Relaxed structures from a DFT study of interstitial H near the interface of Si3N4 on Si(001)

They can include metastable forms and reference structures, such as a clean host or a free molecule. Learned potentials proposed many of the starting structures, and made any amorphous part.

A periodic cell (H19N72Si163, charge -1), relaxed in r2SCAN:
254
Lattice="11.5491 0 0 0 11.5491 0 0.5542 0.4135 28.1478" pbc="T T T"
N 6.862 3.531 0.027
N 11.4 5.029 0.087
Si 6.567 8.95 0.052
N 6.559 10.639 0.122
H 0.124 5.983 0.293
N 4.041 3.933 0.462
N 4.161 0.222 0.572
Si 9.717 0.457 0.806
Si 9.925 4.558 0.984
Si 9.722 8.467 0.977
Si 2.483 3.463 1.149
Si 5.642 3.799 1.216
Si 2.552 11.521 1.242
Si 2.814 7.729 1.328
Si 5.648 11.416 1.417
Si 5.21 7.834 1.548
Si 9.968 2.37 2.225
Si 2.13 5.666 2.346
Si 9.771 6.39 2.381
Si 5.883 5.806 2.508
Si 9.633 10.205 2.489
Si 5.987 1.921 2.581
Si 2.165 9.64 2.581
Si 2.269 1.81 2.706
Si 5.713 9.679 2.933
Si 8.028 2.169 3.725
Si 0.191 6.058 3.705
Si 0.205 2.15 3.793
Si 7.867 6.051 3.771
Si 0.102 9.887 3.775
Si 3.967 5.777 3.892
Si 7.822 9.852 3.956
Si 4.143 1.924 4.065
Si 3.839 9.735 4.23
Si 0.186 4.111 5.115
Si 7.932 4.083 5.123
Si 0.178 7.925 5.146
Si 0.173 0.229 5.201
Si 7.877 0.281 5.222
Si 7.84 7.883 5.239
Si 4.051 3.928 5.299
Si 3.931 7.702 5.335
Si 3.985 0.119 5.512
Si 9.832 4.063 6.526
Si 9.804 7.856 6.527
Si 9.8 0.188 6.575
Si 2.071 4.034 6.564
Si 6.021 4.035 6.565
Si 5.919 7.848 6.606
Si 2.013 7.884 6.648
Si 1.998 0.168 6.725
Si 6 0.181 6.691
Si 9.817 2.148 7.92
Si 9.82 5.96 7.941
Si 9.766 9.773 7.886
Si 5.98 2.147 7.981
Si 2.044 2.151 7.979
Si 2.059 5.938 7.954
Si 5.97 5.937 7.962
Si 5.949 9.757 7.997
Si 1.928 9.763 8.075
Si 4.01 2.152 9.297
Si 7.912 2.15 9.32
Si 11.727 5.923 9.341
Si 4.01 5.961 9.289
Si 7.891 5.953 9.317
Si 7.891 9.74 9.33
Si 3.967 9.775 9.286
Si 11.702 2.168 9.35
Si 11.445 9.743 9.538
H 10.073 9.756 10.5
Si 4.031 0.176 10.592
Si 7.909 0.181 10.598
Si 11.751 0.231 10.651
Si 4.002 4.071 10.682
Si 7.89 4.068 10.716
Si 11.714 4.064 10.746
Si 7.894 7.827 10.736
Si 4.028 7.857 10.696
Si 0.217 7.764 10.783
Si 5.966 0.223 11.914
Si 2.132 0.219 11.965
Si 5.921 4.084 12.044
Si 9.819 11.661 11.952
Si 2.115 4.082 12.1
Si 9.8 4.069 12.104
Si 2.151 7.815 12.133
Si 5.936 7.828 12.09
Si 9.817 7.777 12.109
Si 9.803 2.047 13.263
Si 5.89 2.123 13.313
Si 9.813 9.756 13.345
Si 2.083 9.855 13.326
Si 5.99 9.87 13.273
Si 2.157 2.108 13.365
Si 2.157 5.927 13.615
Si 5.891 5.915 13.56
Si 9.804 5.919 13.601
Si 7.86 2.025 14.533
Si 11.727 2.025 14.591
Si 4.057 10.02 14.569
Si 7.88 9.738 14.673
Si 11.716 9.778 14.715
Si 4.037 2.197 14.798
Si 7.817 5.842 14.926
Si 11.769 5.921 14.99
Si 4.04 5.922 15.124
Si 7.857 11.718 15.923
Si 4.131 8.222 15.977
Si 11.653 11.726 16.02
Si 4.024 0.278 16.127
Si 7.871 3.742 16.084
Si 11.729 3.789 16.1
Si 7.777 7.867 16.146
Si 11.85 7.976 16.247
Si 4.012 3.806 16.578
H 9.621 9.787 17.147
Si 9.691 0.678 17.283
Si 9.806 3.153 17.282
Si 9.749 8.296 17.308
Si 2.367 8.679 17.399
Si 6.038 11.699 17.389
Si 2.001 11.787 17.401
Si 5.918 8.53 17.469
Si 6.182 3.218 17.646
Si 1.821 3.309 17.732
N 6.082 10.132 18.191
N 2.12 10.247 18.266
N 6.291 1.548 18.46
N 1.64 1.64 18.488
N 2.784 7.437 18.559
H 6.389 6.659 18.798
N 5.672 7.379 18.753
N 9.82 3.997 18.877
N 1.353 4.527 18.945
H 11.594 7.181 18.912
H 6.824 10.096 18.901
N 6.664 4.337 18.951
N 4.034 5.104 19.445
Si 4.194 6.837 19.414
N 11.14 9.889 19.449
Si 9.936 11.155 19.399
Si 1.367 7.335 19.547
Si 9.831 8.71 19.613
Si 8.242 4.067 19.671
Si 11.346 4.249 19.759
Si 1.253 10.149 19.795
Si 0.793 1.366 20.05
N 8.757 10.075 20.124
N 10.68 0.867 20.232
Si 6.43 1.685 20.215
Si 5.387 4.303 20.192
Si 2.485 4.896 20.267
H 10.059 1.652 20.395
N 7.84 2.618 20.615
N 1.642 8.735 20.559
N 5.121 2.707 20.703
N 0.516 2.924 20.659
N 1.758 6.334 20.826
N 1.601 11.535 20.814
H 4.015 10.252 20.873
N 9.309 7.759 20.99
H 6.146 8.674 21.028
N 8.407 5.047 21.088
N 4.17 7.175 21.193
N 10.966 5.066 21.272
N 6.006 0.561 21.506
Si 2.591 7.726 21.537
H 6.53 5.796 21.611
Si 8.363 9.215 21.6
N 5.796 5.102 21.673
Si 9.609 6.148 21.684
N 6.636 9.217 21.738
N 3.104 4.374 21.816
N 4.002 10.395 21.885
Si 11.261 3.485 22.044
Si 8.312 3.586 21.993
Si 4.899 1.795 22.156
Si 4.298 5.704 22.216
Si 2.665 11.472 22.231
Si 5.715 10.571 22.292
N 3.185 1.574 22.364
N 9.797 2.775 22.382
H 11.604 8.76 22.485
Si 2.517 3.106 22.836
H 11.036 11.566 22.801
N 11.319 7.971 23.054
N 2.422 8.078 23.123
N 0.833 3.038 23.217
N 8.976 9.537 23.233
N 9.3 6.413 23.42
N 8.002 3.804 23.706
N 5.452 2.032 23.816
Si 9.828 8.082 23.834
N 2.111 10.838 23.81
N 10.904 11.519 23.812
N 8.233 0.94 23.856
Si 9.116 2.41 23.903
N 4.227 5.945 23.92
Si 1.115 7.429 23.939
N 6.064 10.82 24.002
N 1.366 5.786 24.092
H 4.449 7.92 24.24
Si 9.239 11.077 24.18
Si 2.681 9.247 24.324
Si 6.599 0.879 24.444
N 3.092 3.526 24.376
H 0.603 5.272 24.524
Si 8.4 5.322 24.48
Si 2.834 5.2 24.747
N 4.315 8.82 24.693
Si 11.994 2.741 24.841
Si 0.81 11.537 24.777
N 7.051 6.297 24.885
Si 5.503 5.637 25.021
N 10.287 2.506 25.072
Si 4.476 2.792 25.07
N 1.416 8.432 25.334
Si 5.571 9.767 25.289
N 1.304 1.484 25.533
N 10.106 8.395 25.558
N 5.247 4.136 25.792
N 11.953 4.082 25.902
N 8.818 10.834 25.855
N 9.12 4.879 26.011
N 11.898 10.713 26.149
N 6.586 1.006 26.187
N 3.934 1.727 26.313
Si 10.313 3.718 26.252
N 6.992 8.837 26.279
Si 11.673 9.035 26.269
Si 6.777 7.074 26.444
Si 8.827 9.222 26.358
N 2.82 5.337 26.486
N 4.756 10.578 26.518
N 5.201 6.516 26.569
Si 2.315 1.715 26.942
Si 5.046 0.631 27.003
H 4.056 10.031 27.002
Si 8.01 11.936 27.034
Si 4.448 5.061 27.072
Si 1.422 4.574 27.161
H 10.267 3.249 27.633
Si 8.591 5.08 27.684
N 7.803 6.582 27.685
Si 12.004 11.078 27.83
N 9.045 1.326 27.898
N 2.064 3.18 27.935
H 2.99 8.331 28.044
N 11.608 9.247 28.032
N 2.045 11.882 27.994
H 7.755 2.976 28.121
H 8.39 7.311 28.079
N 8.848 9.001 28.067

A periodic cell (H19N72Si163, net moment 1 μB), relaxed in r2SCAN:
254
Lattice="11.5491 0 0 0 11.5491 0 0.5542 0.4135 28.1478" pbc="T T T"
N 6.859 3.531 0.033
Si 6.562 8.951 0.04
N 11.4 5.028 0.09
N 6.558 10.639 0.122
H 0.105 5.993 0.269
N 4.035 3.935 0.462
N 4.156 0.223 0.57
Si 9.713 0.46 0.795
Si 9.92 4.559 0.976
Si 9.716 8.47 0.969
Si 2.477 3.461 1.142
Si 5.634 3.799 1.214
Si 2.548 11.52 1.234
Si 2.809 7.726 1.322
Si 5.644 11.415 1.41
Si 5.205 7.836 1.54
Si 9.961 2.372 2.215
Si 2.121 5.664 2.338
Si 9.764 6.392 2.373
Si 5.875 5.811 2.505
Si 9.625 10.208 2.481
Si 5.981 1.917 2.578
Si 2.158 9.638 2.572
Si 2.263 1.807 2.7
Si 5.707 9.678 2.927
Si 8.025 2.169 3.719
Si 0.181 6.056 3.694
Si 0.198 2.153 3.782
Si 7.863 6.051 3.764
Si 0.094 9.886 3.763
Si 3.957 5.776 3.887
Si 7.816 9.851 3.949
Si 4.133 1.926 4.06
Si 3.831 9.735 4.22
Si 0.179 4.112 5.106
Si 7.924 4.083 5.114
Si 0.162 7.925 5.132
Si 0.157 0.23 5.185
Si 7.871 0.278 5.215
Si 7.836 7.886 5.233
Si 4.045 3.928 5.296
Si 3.935 7.705 5.325
Si 3.983 0.115 5.505
Si 9.825 4.064 6.514
Si 9.799 7.852 6.529
Si 9.794 0.199 6.573
Si 2.063 4.032 6.554
Si 6.016 4.034 6.559
Si 5.918 7.841 6.601
Si 2.002 7.852 6.623
Si 1.984 0.199 6.704
Si 5.996 0.186 6.686
Si 9.808 2.156 7.914
Si 9.809 5.955 7.934
Si 9.766 9.779 7.885
Si 5.974 2.15 7.979
Si 2.039 2.162 7.984
Si 2.057 5.927 7.955
Si 5.966 5.933 7.959
Si 2.028 9.763 7.998
Si 5.946 9.757 7.978
Si 4.007 2.157 9.296
Si 7.907 2.152 9.317
Si 11.689 2.173 9.344
Si 7.886 5.949 9.313
Si 11.716 5.919 9.328
Si 4.009 5.957 9.287
Si 7.876 9.74 9.319
Si 3.993 9.775 9.313
Si 11.578 9.751 9.437
H 10.27 9.602 10.386
Si 4.027 0.188 10.597
Si 7.908 0.181 10.595
Si 11.738 0.227 10.644
Si 3.999 4.072 10.683
Si 7.882 4.068 10.716
Si 4.029 7.844 10.701
Si 7.894 7.823 10.733
Si 11.714 4.067 10.754
Si 0.218 7.757 10.781
Si 5.965 0.221 11.917
Si 2.123 0.214 11.966
Si 5.916 4.085 12.045
Si 9.813 11.685 11.968
Si 2.114 4.082 12.102
Si 9.794 4.074 12.1
Si 2.153 7.819 12.142
Si 5.937 7.83 12.097
Si 9.816 7.766 12.117
Si 5.886 2.125 13.312
Si 9.801 2.062 13.276
Si 9.812 9.757 13.345
Si 2.081 9.856 13.333
Si 5.985 9.871 13.276
Si 2.151 2.107 13.363
Si 2.151 5.923 13.619
Si 5.888 5.914 13.561
Si 9.8 5.913 13.61
Si 7.852 2.023 14.536
Si 11.728 2.025 14.596
Si 4.055 10.021 14.573
Si 7.875 9.738 14.671
Si 11.714 9.778 14.717
Si 4.033 2.194 14.796
Si 7.811 5.843 14.93
Si 11.766 5.923 14.996
Si 4.037 5.924 15.126
Si 7.855 11.717 15.923
Si 4.127 8.223 15.978
Si 11.647 11.726 16.023
Si 4.02 0.279 16.129
Si 7.869 3.741 16.084
Si 11.725 3.79 16.102
Si 7.776 7.869 16.147
Si 11.845 7.979 16.25
Si 4.007 3.804 16.579
H 9.616 9.788 17.136
Si 9.687 0.678 17.286
Si 9.803 3.153 17.284
Si 9.745 8.299 17.31
Si 2.363 8.681 17.4
Si 6.036 11.699 17.39
Si 1.997 11.788 17.402
Si 5.914 8.531 17.47
Si 6.179 3.217 17.647
Si 1.817 3.309 17.735
N 6.079 10.133 18.188
N 2.114 10.248 18.263
N 6.29 1.548 18.456
N 1.635 1.641 18.485
N 2.778 7.436 18.553
N 5.665 7.376 18.746
H 6.389 6.664 18.805
N 9.816 3.998 18.873
N 6.66 4.337 18.946
N 1.348 4.527 18.941
H 11.591 7.18 18.906
H 6.813 10.097 18.907
N 4.029 5.101 19.439
Si 4.188 6.835 19.411
N 11.135 9.89 19.445
Si 9.931 11.155 19.404
Si 1.361 7.333 19.545
Si 9.825 8.712 19.616
Si 8.237 4.067 19.67
Si 11.342 4.25 19.758
Si 1.248 10.149 19.795
Si 0.789 1.367 20.051
N 8.751 10.076 20.124
N 10.675 0.87 20.229
Si 6.428 1.684 20.215
Si 5.381 4.302 20.189
Si 2.481 4.895 20.265
H 10.054 1.653 20.402
N 7.836 2.618 20.612
N 1.639 8.734 20.555
N 5.117 2.705 20.698
N 0.513 2.926 20.656
N 1.755 6.333 20.822
N 1.596 11.535 20.811
H 4.01 10.253 20.87
N 9.302 7.759 20.987
H 6.135 8.662 21.038
N 8.402 5.047 21.086
N 4.166 7.174 21.188
N 10.962 5.068 21.269
N 6.002 0.56 21.503
Si 2.588 7.727 21.534
H 6.529 5.794 21.607
Si 8.355 9.214 21.601
N 5.792 5.102 21.669
Si 9.605 6.149 21.683
N 6.629 9.216 21.737
N 3.101 4.373 21.813
N 3.996 10.395 21.882
Si 11.257 3.486 22.043
Si 8.308 3.587 21.992
Si 4.894 1.795 22.153
Si 4.295 5.704 22.214
Si 2.661 11.473 22.23
Si 5.709 10.571 22.29
N 3.18 1.575 22.361
N 9.793 2.775 22.38
H 11.6 8.766 22.489
Si 2.513 3.106 22.834
H 11.031 11.568 22.798
N 11.314 7.971 23.05
N 2.418 8.079 23.119
N 0.829 3.039 23.215
N 8.971 9.537 23.232
N 9.296 6.413 23.418
N 7.997 3.805 23.705
N 5.448 2.032 23.813
Si 9.824 8.081 23.831
N 2.106 10.838 23.808
N 10.898 11.521 23.808
N 8.228 0.941 23.854
Si 9.111 2.411 23.901
N 4.224 5.946 23.917
Si 1.11 7.429 23.934
N 6.059 10.821 24
N 1.362 5.786 24.087
H 4.443 7.92 24.241
Si 9.235 11.078 24.177
Si 2.676 9.247 24.32
Si 6.594 0.88 24.44
N 3.087 3.527 24.374
H 0.599 5.272 24.518
Si 8.395 5.323 24.477
Si 2.829 5.201 24.744
N 4.309 8.82 24.693
Si 11.989 2.742 24.838
Si 0.805 11.538 24.772
N 7.047 6.298 24.885
Si 5.5 5.638 25.018
N 10.282 2.507 25.071
Si 4.472 2.794 25.066
N 1.411 8.431 25.33
Si 5.564 9.768 25.285
N 1.298 1.484 25.531
N 10.102 8.394 25.555
N 5.243 4.136 25.791
N 11.948 4.084 25.898
N 8.815 10.835 25.854
N 9.114 4.879 26.011
N 11.893 10.713 26.145
N 6.581 1.006 26.185
Si 10.309 3.72 26.249
N 3.929 1.729 26.311
N 6.988 8.838 26.28
Si 11.668 9.035 26.263
Si 6.772 7.074 26.443
Si 8.824 9.223 26.354
N 2.815 5.337 26.484
N 4.754 10.577 26.52
N 5.196 6.518 26.569
Si 2.31 1.716 26.936
Si 5.04 0.632 26.997
H 4.042 10.036 26.991
Si 8.005 11.937 27.028
Si 4.443 5.062 27.069
Si 1.417 4.575 27.156
H 10.268 3.256 27.633
Si 8.583 5.081 27.68
N 7.793 6.582 27.689
Si 12 11.077 27.823
N 9.036 1.331 27.896
N 2.057 3.181 27.934
H 2.981 8.325 28.039
N 11.605 9.248 28.03
N 2.039 11.883 27.992
H 7.752 2.976 28.126
H 8.387 7.311 28.074
N 8.844 9.001 28.063

A periodic cell (H19N72Si163, net moment 1 μB), relaxed in r2SCAN:
254
Lattice="11.5491 0 0 0 11.5491 0 0.5542 0.4135 28.1478" pbc="T T T"
N 6.86 3.535 0.023
Si 6.561 8.954 0.039
N 11.4 5.031 0.088
N 6.557 10.643 0.12
H 0.109 5.994 0.269
N 4.035 3.938 0.462
N 4.157 0.228 0.57
Si 9.714 0.463 0.794
Si 9.921 4.563 0.974
Si 9.715 8.473 0.968
Si 2.478 3.464 1.141
Si 5.639 3.804 1.208
Si 2.548 11.524 1.235
Si 2.811 7.73 1.322
Si 5.646 11.42 1.409
Si 5.207 7.839 1.54
Si 9.965 2.376 2.214
Si 2.122 5.668 2.339
Si 9.766 6.395 2.371
Si 5.881 5.812 2.5
Si 9.629 10.211 2.479
Si 5.99 1.926 2.573
Si 2.162 9.642 2.573
Si 2.264 1.811 2.703
Si 5.714 9.684 2.925
Si 8.033 2.173 3.72
Si 0.181 6.062 3.696
Si 0.198 2.157 3.787
Si 7.867 6.056 3.763
Si 0.096 9.891 3.763
Si 3.964 5.776 3.881
Si 7.822 9.857 3.949
Si 4.143 1.94 4.051
Si 3.838 9.741 4.217
Si 0.178 4.119 5.11
Si 7.926 4.089 5.114
Si 0.163 7.932 5.135
Si 0.16 0.232 5.19
Si 7.884 0.282 5.218
Si 7.844 7.891 5.232
Si 4.04 3.936 5.3
Si 3.948 7.703 5.31
Si 4.004 0.131 5.487
Si 9.825 4.074 6.519
Si 9.799 7.864 6.539
Si 9.8 0.2 6.59
Si 2.056 4.045 6.566
Si 6.016 4.034 6.556
Si 5.926 7.841 6.596
Si 2.02 7.851 6.601
Si 2.011 0.22 6.681
Si 6.008 0.19 6.684
Si 9.806 2.166 7.917
Si 9.808 5.968 7.942
Si 2.08 9.775 7.949
Si 9.78 9.778 7.92
Si 2.033 2.168 7.987
Si 5.972 2.151 7.978
Si 2.046 5.95 7.967
Si 5.963 5.932 7.954
Si 5.966 9.756 7.973
Si 4.004 2.157 9.294
Si 7.903 2.152 9.316
Si 11.681 2.187 9.35
Si 7.878 5.948 9.311
Si 4.007 5.955 9.284
Si 11.705 5.974 9.346
Si 7.878 9.74 9.339
Si 4.015 9.775 9.307
Si 11.706 9.789 9.277
Si 4.013 0.187 10.593
Si 7.886 0.185 10.601
Si 11.709 0.192 10.602
Si 3.994 4.071 10.682
Si 7.875 4.067 10.716
Si 4.023 7.84 10.697
Si 7.858 7.814 10.738
Si 11.71 4.098 10.752
Si 11.725 7.937 10.84
H 11.758 9.368 11.611
Si 2.095 0.187 11.947
Si 5.945 0.22 11.921
Si 5.909 4.084 12.045
Si 9.797 11.654 11.958
Si 2.109 4.07 12.101
Si 9.789 4.062 12.096
Si 5.914 7.83 12.107
Si 9.749 7.755 12.138
Si 2.166 7.797 12.156
Si 9.805 2.042 13.261
Si 2.139 2.085 13.347
Si 5.878 2.123 13.312
Si 2.081 9.84 13.332
Si 5.971 9.872 13.284
Si 9.779 9.743 13.359
Si 2.151 5.904 13.621
Si 5.877 5.91 13.565
Si 9.787 5.894 13.61
Si 7.851 2.013 14.526
Si 11.724 2.014 14.592
Si 4.045 10.027 14.582
Si 7.853 9.739 14.686
Si 11.703 9.765 14.705
Si 4.02 2.188 14.789
Si 7.799 5.837 14.934
Si 11.76 5.918 14.991
Si 4.031 5.918 15.132
Si 7.842 11.718 15.929
Si 4.121 8.221 15.979
Si 11.639 11.713 16.017
Si 4.012 0.282 16.135
Si 7.865 3.731 16.079
Si 11.717 3.783 16.095
Si 7.765 7.864 16.153
Si 11.837 7.974 16.248
Si 3.997 3.798 16.576
H 9.608 9.783 17.133
Si 9.681 0.673 17.283
Si 9.797 3.147 17.281
Si 9.738 8.295 17.309
Si 2.357 8.678 17.399
Si 6.026 11.699 17.395
Si 1.987 11.784 17.401
Si 5.906 8.528 17.473
Si 6.173 3.21 17.645
Si 1.809 3.305 17.732
N 6.073 10.131 18.189
N 2.108 10.245 18.262
N 6.283 1.547 18.461
N 1.623 1.637 18.481
N 2.77 7.433 18.553
N 5.658 7.375 18.749
H 6.38 6.661 18.804
N 9.81 3.995 18.87
N 6.654 4.333 18.942
N 1.342 4.525 18.938
H 11.582 7.179 18.907
H 6.808 10.095 18.907
N 4.023 5.099 19.436
Si 4.18 6.833 19.411
N 11.129 9.889 19.444
Si 9.925 11.154 19.403
Si 1.354 7.331 19.546
Si 9.82 8.712 19.614
Si 8.232 4.066 19.668
Si 11.336 4.247 19.755
Si 1.242 10.147 19.795
Si 0.781 1.365 20.051
N 8.745 10.076 20.122
N 10.668 0.868 20.23
Si 6.423 1.684 20.218
Si 5.376 4.301 20.186
Si 2.475 4.892 20.264
H 10.047 1.651 20.406
N 7.832 2.618 20.611
N 1.631 8.732 20.555
N 5.112 2.705 20.699
N 0.508 2.924 20.655
N 1.749 6.33 20.821
N 1.591 11.534 20.81
H 4.007 10.252 20.87
N 9.298 7.759 20.986
H 6.13 8.662 21.039
N 8.398 5.048 21.082
N 4.16 7.173 21.187
N 10.957 5.067 21.266
N 5.997 0.56 21.504
Si 2.582 7.724 21.533
H 6.523 5.796 21.602
Si 8.351 9.214 21.6
N 5.788 5.103 21.664
Si 9.6 6.149 21.679
N 6.624 9.216 21.738
N 3.097 4.373 21.812
N 3.992 10.394 21.882
Si 11.254 3.487 22.042
Si 8.304 3.588 21.99
Si 4.89 1.795 22.153
Si 4.291 5.703 22.212
Si 2.657 11.472 22.229
Si 5.704 10.571 22.29
N 3.175 1.574 22.361
N 9.789 2.776 22.378
H 11.599 8.768 22.49
Si 2.51 3.106 22.834
H 11.029 11.569 22.797
N 11.312 7.973 23.05
N 2.416 8.078 23.119
N 0.825 3.04 23.214
N 8.968 9.538 23.23
N 9.293 6.415 23.415
N 7.995 3.807 23.703
N 5.445 2.034 23.812
Si 9.821 8.083 23.829
N 2.102 10.838 23.806
N 10.896 11.522 23.808
N 8.226 0.942 23.852
Si 9.108 2.413 23.899
N 4.222 5.946 23.915
Si 1.107 7.43 23.934
N 6.055 10.822 24
N 1.359 5.787 24.087
H 4.441 7.923 24.239
Si 9.232 11.08 24.175
Si 2.673 9.247 24.319
Si 6.591 0.881 24.439
N 3.085 3.528 24.373
H 0.597 5.272 24.518
Si 8.393 5.325 24.474
Si 2.827 5.202 24.742
N 4.306 8.822 24.693
Si 11.986 2.742 24.837
Si 0.803 11.539 24.771
N 7.045 6.3 24.883
Si 5.497 5.639 25.017
N 10.279 2.509 25.07
Si 4.47 2.795 25.066
N 1.409 8.432 25.33
Si 5.562 9.77 25.285
N 1.296 1.485 25.53
N 10.1 8.396 25.554
N 5.241 4.138 25.79
N 11.947 4.084 25.899
N 8.814 10.838 25.853
N 9.115 4.885 26.007
N 11.891 10.714 26.145
N 6.58 1.009 26.184
Si 10.307 3.723 26.247
N 3.928 1.731 26.311
N 6.986 8.841 26.279
Si 11.666 9.036 26.262
Si 6.771 7.077 26.44
Si 8.822 9.226 26.352
N 2.814 5.339 26.483
N 4.753 10.579 26.521
N 5.195 6.519 26.568
Si 2.309 1.718 26.936
Si 5.04 0.635 26.997
H 4.04 10.039 26.992
Si 8.005 11.94 27.027
Si 4.442 5.064 27.067
Si 1.416 4.577 27.155
H 10.261 3.26 27.631
Si 8.584 5.086 27.676
N 7.793 6.586 27.686
Si 12 11.078 27.823
N 9.037 1.333 27.895
N 2.057 3.183 27.934
H 2.984 8.329 28.039
N 11.604 9.249 28.029
N 2.039 11.885 27.992
H 7.752 2.98 28.115
H 8.386 7.316 28.071
N 8.843 9.004 28.062
